Relaxed surfaces of CaNi6Si4 (P-6m2)

Miller indices refer to the conventional cell with roughly a = 6.7 Å, c = 3.7 Å. A slab's termination, or an adsorbate's site, needn't be the most stable one. Unless it was free, the lattice is the bulk crystal's, which may come from another functional.

A (20-21) slab (4 Ca, 24 Ni and 16 Si atoms), relaxed in RPBE with the first 24 atoms held:
44
Lattice="6.7027 0 0 3.3513 9.4298 0 0 0 23.2996" pbc="T T F"
Si 6.703 2.443 6.295
Ni 6.703 0.192 6.508
Ca 3.351 6.541 6.745
Ni 5.424 4.293 6.895
Ni 7.981 4.293 6.895
Ni 6.703 6.787 6.851
Si 5.43 8.738 7.137
Si 7.975 8.738 7.137
Ni 1.994 1.708 7.29
Ni 4.709 1.708 7.29
Si 3.351 3.616 7.546
Si 6.703 5.31 8.547
Ni 6.703 2.931 8.575
Ni 3.351 0.252 8.987
Ni 5.415 7.232 9.105
Ni 7.99 7.232 9.105
Ca 0 0 9.31
Ni 2.03 4.589 9.471
Ni 4.673 4.589 9.471
Si 1.977 2.167 9.554
Si 4.726 2.167 9.554
Si 3.351 6.561 9.965
Si 6.703 8.239 10.835
Ni 6.703 5.859 10.863
Ni 3.351 3.166 11.27
Ni 2.083 0.725 11.366
Ni 4.62 0.725 11.366
Ca 6.703 2.955 11.588
Ni 4.69 7.525 11.702
Ni 8.716 7.525 11.702
Si 1.981 5.111 11.899
Si 4.721 5.111 11.899
Si 6.703 0.04 12.196
Si 3.351 1.749 13.175
Ni 6.703 8.805 13.228
Ni 3.351 6.19 13.484
Ni 2.022 3.583 13.641
Ni 4.681 3.583 13.641
Ni 1.292 1.021 13.867
Ni 5.411 1.021 13.867
Ca 6.703 5.864 14.13
Si 4.629 8.108 14.052
Si 8.776 8.108 14.052
Si 6.703 2.837 14.502

A (20-21) slab (4 Ca, 24 Ni and 16 Si atoms), relaxed in RPBE with the first 23 atoms held:
44
Lattice="6.7027 0 0 3.3513 9.4298 0 0 0 23.2996" pbc="T T F"
Si 6.703 2.846 6.293
Ca 6.703 5.858 6.703
Si 4.622 8.092 6.716
Si 8.783 8.092 6.716
Ni 1.3 1.021 6.893
Ni 5.403 1.021 6.893
Ni 2.023 3.588 7.173
Ni 4.679 3.588 7.173
Ni 3.351 6.14 7.325
Si 3.351 1.749 7.617
Ni 6.703 8.8 7.56
Si 6.703 0.059 8.547
Si 1.977 5.095 8.958
Si 4.726 5.095 8.958
Ni 4.673 7.517 9.041
Ni 8.732 7.517 9.041
Ca 6.703 2.928 9.203
Ni 2.064 0.731 9.407
Ni 4.639 0.731 9.407
Ni 3.351 3.18 9.525
Ni 6.703 5.859 9.937
Si 6.703 8.239 9.965
Si 3.351 6.561 10.835
Si 2.009 2.191 11.213
Si 4.693 2.191 11.213
Ni 2.037 4.609 11.325
Ni 4.665 4.609 11.325
Ca 6.703 0.005 11.532
Ni 5.395 7.282 11.7
Ni 8.011 7.282 11.7
Ni 3.351 0.255 11.782
Ni 6.703 2.979 12.091
Si 6.703 5.365 12.245
Si 3.351 3.637 13.247
Ni 1.996 1.728 13.473
Ni 4.707 1.728 13.473
Si 5.432 8.763 13.67
Si 7.973 8.763 13.67
Ni 5.429 4.307 13.863
Ni 7.976 4.307 13.863
Ni 6.703 6.816 13.951
Ca 3.351 6.555 14.057
Ni 6.703 0.211 14.301
Si 6.703 2.462 14.411

A (20-21) slab with CO added as an adsorbate (1 C, 4 Ca, 24 Ni, 1 O and 16 Si atoms), relaxed in RPBE with the first 23 atoms held:
46
Lattice="6.7027 0 0 3.3513 9.4298 0 0 0 23.2996" pbc="T T F"
Si 6.703 2.846 6.293
Ca 6.703 5.858 6.703
Si 4.622 8.092 6.716
Si 8.783 8.092 6.716
Ni 1.3 1.021 6.893
Ni 5.403 1.021 6.893
Ni 2.023 3.588 7.173
Ni 4.679 3.588 7.173
Ni 3.351 6.14 7.325
Si 3.351 1.749 7.617
Ni 6.703 8.8 7.56
Si 6.703 0.059 8.547
Si 1.977 5.095 8.958
Si 4.726 5.095 8.958
Ni 4.673 7.517 9.041
Ni 8.732 7.517 9.041
Ca 6.703 2.928 9.203
Ni 2.064 0.731 9.407
Ni 4.639 0.731 9.407
Ni 3.351 3.18 9.525
Ni 6.703 5.859 9.937
Si 6.703 8.239 9.965
Si 3.351 6.561 10.835
Si 2 2.183 11.215
Si 4.692 2.187 11.21
Ni 2.07 4.599 11.325
Ni 4.683 4.6 11.329
Ca 10.038 9.425 11.533
Ni 5.397 7.271 11.691
Ni 7.995 7.261 11.74
Ni 3.358 0.252 11.789
Ni 6.688 2.986 12.11
Si 6.73 5.333 12.191
Si 3.424 3.643 13.243
Ni 2.03 1.722 13.477
Ni 4.725 1.729 13.482
Si 5.405 8.755 13.641
Si 7.944 8.737 13.684
Ni 8.037 4.252 13.817
Ni 5.508 4.399 13.996
Ni 6.593 6.742 13.992
Ca 3.306 6.553 14.053
Ni 6.689 0.184 14.301
Si 6.736 2.42 14.395
C 5.807 5.73 15.381
O 5.582 5.787 16.547

A (20-21) slab with CO added as an adsorbate (1 C, 4 Ca, 24 Ni, 1 O and 16 Si atoms), relaxed in RPBE with the first 23 atoms held:
46
Lattice="6.7027 0 0 3.3513 9.4298 0 0 0 23.2996" pbc="T T F"
Si 6.703 2.846 6.293
Ca 6.703 5.858 6.703
Si 4.622 8.092 6.716
Si 8.783 8.092 6.716
Ni 1.3 1.021 6.893
Ni 5.403 1.021 6.893
Ni 2.023 3.588 7.173
Ni 4.679 3.588 7.173
Ni 3.351 6.14 7.325
Si 3.351 1.749 7.617
Ni 6.703 8.8 7.56
Si 6.703 0.059 8.547
Si 1.977 5.095 8.958
Si 4.726 5.095 8.958
Ni 4.673 7.517 9.041
Ni 8.732 7.517 9.041
Ca 6.703 2.928 9.203
Ni 2.064 0.731 9.407
Ni 4.639 0.731 9.407
Ni 3.351 3.18 9.525
Ni 6.703 5.859 9.937
Si 6.703 8.239 9.965
Si 3.351 6.561 10.835
Si 2.007 2.193 11.208
Si 4.695 2.194 11.208
Ni 2.038 4.607 11.324
Ni 4.665 4.607 11.324
Ca 6.703 0.013 11.556
Ni 5.392 7.285 11.698
Ni 8.013 7.285 11.698
Ni 3.351 0.263 11.761
Ni 6.703 2.985 12.078
Si 6.703 5.367 12.246
Si 3.351 3.627 13.246
Ni 1.986 1.713 13.462
Ni 4.717 1.713 13.462
Si 5.435 8.769 13.654
Si 7.97 8.769 13.654
Ni 5.43 4.29 13.859
Ni 7.975 4.291 13.859
Ni 6.703 6.827 13.942
Ca 3.351 6.557 14.069
Si 6.703 2.443 14.41
Ni 6.703 0.181 14.602
C 3.351 9.215 16.347
O 3.352 8.974 17.482
